Relaxed point defects in Be3Al4N6 (P63/mmc)

Each is one defect in a periodic cell, named by the atoms that it adds and removes. Nearby atoms may have rearranged, and its site needn't be the most stable one. Unless it was free, the lattice is the bulk crystal's, which may come from another functional.

F in place of one N atom (Al72Be54FN107, charge +1, atomic moments summing to 0.5 μB), loosely relaxed in r2SCAN:
234
Lattice="9.1815 0 0 4.5907 7.9514 0 0 0 29.1402" pbc="T T T"
N 3.068 5.231 0.017
N 1.7 2.565 0.073
N 4.588 2.65 0.079
N 6.068 5.179 0.05
Be 9.275 2.018 0.735
Be 10.756 4.385 0.716
Be 6.331 6.837 0.693
Be 11.98 6.842 0.744
Be 9.179 7.041 0.745
Be 6.038 1.987 0.806
Be 4.608 4.352 0.831
Be 7.46 4.383 0.795
Be 3.143 2.043 0.873
N 6.131 1.79 2.443
N 9.198 1.798 2.394
N 7.641 4.433 2.445
N 10.712 4.419 2.408
N 6.142 7.059 2.354
N 9.194 7.067 2.416
N 12.24 7.058 2.367
N 3.097 1.784 2.495
N 4.594 4.409 2.497
Al 0.012 0 2.83
Al 6.13 0.009 2.891
Al 1.541 2.658 2.932
Al 7.669 2.66 2.925
Al 6.115 5.318 2.947
Al 9.184 5.302 2.907
Al 12.238 5.301 2.923
Al 7.657 7.948 2.895
Al 4.616 2.654 3.007
N 0.003 0 4.821
N 6.13 0.003 4.864
N 7.664 2.651 4.884
N 10.711 2.657 4.894
N 6.125 5.314 4.903
N 9.186 5.301 4.878
N 12.238 5.309 4.885
N 7.653 7.946 4.872
N 4.604 2.65 4.95
Al 3.057 1.758 5.384
Al 6.147 1.759 5.404
Al 9.188 1.755 5.388
Al 4.591 4.436 5.394
Al 7.66 4.422 5.392
Al 10.713 4.426 5.399
Al 6.117 7.087 5.393
Al 9.192 7.071 5.379
Al 12.254 7.08 5.386
N 3.068 1.77 7.312
N 6.136 1.77 7.322
N 9.192 1.769 7.318
Be 1.535 2.65 7.33
Be 4.595 2.651 7.27
N 4.598 4.428 7.316
N 7.661 4.424 7.319
N 10.72 4.424 7.322
Be 3.063 5.305 7.35
Be 6.125 5.305 7.326
N 6.128 7.079 7.319
N 9.192 7.076 7.314
N 12.254 7.077 7.319
Be 0.004 0.002 7.417
Be 3.066 0.002 7.352
Be 6.127 0 7.372
Be 7.659 2.652 7.355
Be 9.185 5.305 7.35
Al 3.071 1.775 9.243
Al 4.597 4.412 9.245
Al 6.119 1.776 9.251
Al 9.19 1.778 9.255
Al 7.653 4.422 9.252
Al 10.717 4.418 9.254
Al 6.133 7.065 9.255
Al 9.184 7.069 9.252
Al 12.242 7.065 9.258
N 0.004 0.001 9.7
N 3.066 0.005 9.719
N 6.122 0.003 9.715
N 1.538 2.651 9.726
N 4.593 2.652 9.74
N 7.654 2.653 9.719
N 3.066 5.298 9.721
N 6.122 5.3 9.727
N 9.184 5.302 9.721
Al 0.006 0.002 11.704
Al 3.066 0.004 11.708
Al 6.125 0.003 11.708
Al 1.538 2.651 11.71
Al 4.595 2.653 11.714
Al 7.655 2.652 11.709
Al 3.066 5.3 11.709
Al 6.125 5.3 11.711
Al 9.187 5.302 11.711
N 3.067 1.769 12.164
N 6.128 1.769 12.16
N 9.188 1.769 12.153
N 4.597 4.421 12.164
N 7.658 4.419 12.159
N 10.718 4.42 12.159
N 6.126 7.071 12.153
N 9.188 7.071 12.156
N 12.25 7.071 12.15
Be 3.062 1.763 13.837
Be 6.129 1.763 13.835
Be 9.185 1.764 13.833
Be 4.593 4.422 13.837
Be 7.659 4.418 13.835
Be 10.714 4.42 13.835
Be 6.124 7.07 13.832
Be 9.187 7.067 13.834
Be 12.247 7.069 13.831
N 1.531 2.645 14.571
N 4.592 2.647 14.573
N 7.655 2.645 14.569
N 3.063 5.3 14.568
N 6.121 5.301 14.567
N 9.184 5.298 14.564
N 4.592 7.949 14.568
N 7.651 7.949 14.57
N 10.716 7.948 14.566
Be 1.526 0.879 15.307
Be 4.589 0.881 15.303
Be 7.652 0.877 15.305
Be 3.059 3.526 15.304
Be 6.117 3.527 15.302
Be 9.182 3.523 15.302
Be 4.589 6.183 15.304
Be 7.646 6.182 15.301
Be 10.714 6.181 15.301
N 1.525 0.876 16.989
N 4.588 0.876 16.98
N 7.648 0.876 16.984
N 3.056 3.527 16.982
N 6.117 3.526 16.978
N 9.178 3.526 16.978
N 4.588 6.179 16.984
N 7.646 6.177 16.974
N 10.709 6.177 16.974
Al 1.527 2.646 17.431
Al 4.589 2.644 17.427
Al 7.648 2.646 17.427
Al 3.057 5.296 17.427
Al 6.121 5.294 17.428
Al 9.179 5.296 17.424
Al 4.587 7.945 17.434
Al 7.651 7.943 17.428
Al 10.709 7.943 17.43
N 1.528 2.648 19.428
N 4.59 2.645 19.417
N 7.65 2.647 19.414
N 3.057 5.296 19.413
N 6.123 5.296 19.414
N 9.182 5.297 19.399
N 4.59 7.945 19.438
N 7.652 7.942 19.416
N 10.71 7.942 19.416
Al 1.535 0.877 19.88
Al 4.589 0.875 19.885
Al 7.642 0.88 19.883
Al 3.061 3.531 19.887
Al 6.119 3.529 19.887
Al 9.175 3.536 19.888
Al 4.588 6.168 19.885
Al 7.656 6.172 19.893
Al 10.705 6.173 19.894
Be 4.59 7.946 21.725
N 1.522 0.872 21.821
N 4.584 0.871 21.817
N 7.649 0.869 21.82
Be 1.529 2.641 21.751
Be 4.587 2.644 21.79
Be 7.648 2.641 21.799
N 3.051 3.52 21.824
N 6.112 3.522 21.821
N 9.176 3.516 21.818
Be 3.061 5.293 21.806
Be 6.118 5.295 21.808
N 4.584 6.177 21.821
N 7.643 6.175 21.823
N 10.71 6.174 21.825
Be 7.648 7.946 21.793
Be 10.713 7.944 21.796
Be 9.183 5.293 21.865
Al 4.59 0.877 23.741
Al 6.11 3.523 23.749
Al 9.184 3.502 23.739
Al 4.59 6.192 23.749
Al 7.638 6.183 23.746
Al 1.516 0.875 23.755
Al 7.662 0.868 23.752
Al 3.05 3.517 23.76
Al 10.725 6.181 23.752
N 7.646 2.64 24.247
N 6.115 5.295 24.246
N 9.182 5.286 24.192
N 10.714 7.949 24.249
N 1.525 2.636 24.29
N 4.585 2.638 24.26
N 3.071 5.292 24.253
N 4.592 7.945 24.319
N 7.65 7.95 24.252
Al 9.191 5.279 26.136
Al 4.579 2.632 26.23
Al 7.63 2.64 26.204
Al 3.07 5.286 26.224
Al 6.114 5.298 26.208
Al 7.653 7.937 26.211
Al 10.711 7.944 26.215
Al 10.695 2.64 26.272
Al 4.598 7.941 26.31
N 7.669 6.153 26.648
N 10.703 6.163 26.645
N 4.589 0.865 26.729
N 7.631 0.887 26.741
N 3.056 3.521 26.726
N 6.1 3.532 26.694
N 9.149 3.535 26.704
N 1.555 0.87 26.787
N 4.591 6.157 26.773
Be 8.896 3.757 28.319
Be 7.855 6.217 28.289
Be 10.602 6.174 28.297
Be 4.606 0.758 28.413
Be 1.912 0.953 28.415
Be 7.436 0.998 28.398
Be 3.065 3.543 28.397
Be 6.128 3.603 28.362
Be 4.622 5.902 28.432
F 8.841 0.648 29.136
N 7.568 2.809 29.124
N 9.211 5.303 29.052
N 7.731 7.775 29.073
N 10.714 7.847 29.093
